Relaxed structures: Fm-3m Pt(111) on Pm-3m LaMg(111)

4 cells of Pt(111) on 1 of LaMg(111), with [1-10] along [10-1]; the film is strained by +0.7% and +0.7% in the plane and −0.8% along its normal. The learned potential PET-MAD placed the film on the substrate, for up to three pairs of terminations. DFT then relaxed up to 6 Å on each side of the interface, with the rest of the substrate held and the rest of the film rigid, and the same atoms of each slab alone.

The interface (La6Mg6Pt24), relaxed in r2SCAN+rVV10:
36
Lattice="5.6052 0 0 -2.8026 4.8542 0 0 0 38.4" pbc="T T F"
Mg 0.003 3.224 6.606
La 2.803 1.605 7.526
Mg 2.802 4.842 8.416
La -0.004 3.231 9.754
Mg 2.803 1.615 10.888
La 0 0 11.99
Mg 0 3.236 13.134
La 2.798 1.62 14.472
Mg 5.593 0.007 15.148
La 0.001 3.236 16.705
La 5.599 0.003 18.398
Mg 2.803 1.618 18.43
Pt -0.013 3.244 19.449
Pt 1.419 0.839 20.616
Pt 4.161 0.833 20.628
Pt 2.786 3.205 20.616
Pt -1.396 2.456 22.837
Pt 1.356 2.453 22.843
Pt -0.023 4.835 22.837
Pt 5.586 0.011 22.867
Pt -0.017 1.632 25.095
Pt 2.785 1.628 25.111
Pt -1.413 4.051 25.095
Pt 1.38 4.053 25.095
Pt 1.401 0.808 27.324
Pt 4.204 0.808 27.324
Pt 0 3.235 27.324
Pt 2.803 3.235 27.324
Pt 0.001 0 29.554
Pt 2.804 0 29.554
Pt -1.4 2.427 29.554
Pt 1.403 2.427 29.554
Pt 0.003 1.622 31.822
Pt 2.805 1.622 31.822
Pt -1.399 4.049 31.822
Pt 1.404 4.049 31.822

The strained slab of Fm-3m Pt(111) alone (Pt24), relaxed in r2SCAN+rVV10:
24
Lattice="5.6052 0 0 -2.8026 4.8542 0 0 0 25.6" pbc="T T F"
Pt 1.334 0.855 7.2
Pt 4.136 0.855 7.2
Pt -0.067 3.282 7.2
Pt 2.735 3.282 7.2
Pt 2.743 0.037 9.472
Pt 5.546 0.037 9.472
Pt 1.342 2.464 9.472
Pt 4.145 2.464 9.472
Pt -0.025 1.633 11.697
Pt 2.777 1.633 11.697
Pt -1.427 4.06 11.697
Pt 1.376 4.06 11.697
Pt 1.383 0.82 13.914
Pt 4.186 0.82 13.914
Pt -0.018 3.247 13.914
Pt 2.784 3.247 13.914
Pt 2.785 0.011 16.143
Pt 5.588 0.011 16.143
Pt 1.384 2.439 16.143
Pt 4.186 2.439 16.143
Pt -0.016 1.634 18.412
Pt 2.787 1.634 18.412
Pt -1.417 4.061 18.412
Pt 1.385 4.061 18.412

The interface (La6Mg6Pt24), relaxed in r2SCAN+rVV10:
36
Lattice="5.6052 0 0 -2.8026 4.8542 0 0 0 38.4" pbc="T T F"
La 2.801 4.837 6.548
Mg -0.002 3.224 7.657
La 2.801 1.611 8.65
Mg 2.802 4.85 9.804
La -0.002 3.235 11.02
Mg 2.803 1.618 12.115
La 0 0 13.259
Mg -0.016 3.221 14.479
La 2.782 1.594 15.302
Mg 2.786 4.815 16.966
La -0.004 3.183 18.242
Mg 2.799 1.565 18.609
Pt 2.786 4.809 19.637
Pt 1.397 2.367 20.645
Pt 4.192 2.364 20.641
Pt -0.009 4.8 20.638
Pt 1.361 0.732 22.847
Pt 2.792 3.208 22.846
Pt 4.21 0.737 22.855
Pt -0.014 3.178 22.905
Pt -0.03 1.557 25.11
Pt 2.775 1.564 25.121
Pt -1.441 3.997 25.109
Pt 1.379 3.995 25.11
Pt 1.341 2.39 27.336
Pt 4.144 2.39 27.336
Pt -0.06 4.817 27.336
Pt 2.742 4.817 27.336
Pt 1.341 0.773 29.566
Pt 4.144 0.773 29.566
Pt -0.06 3.2 29.566
Pt 2.742 3.2 29.566
Pt -0.063 1.585 31.834
Pt 2.739 1.585 31.834
Pt -1.465 4.013 31.834
Pt 1.338 4.013 31.834
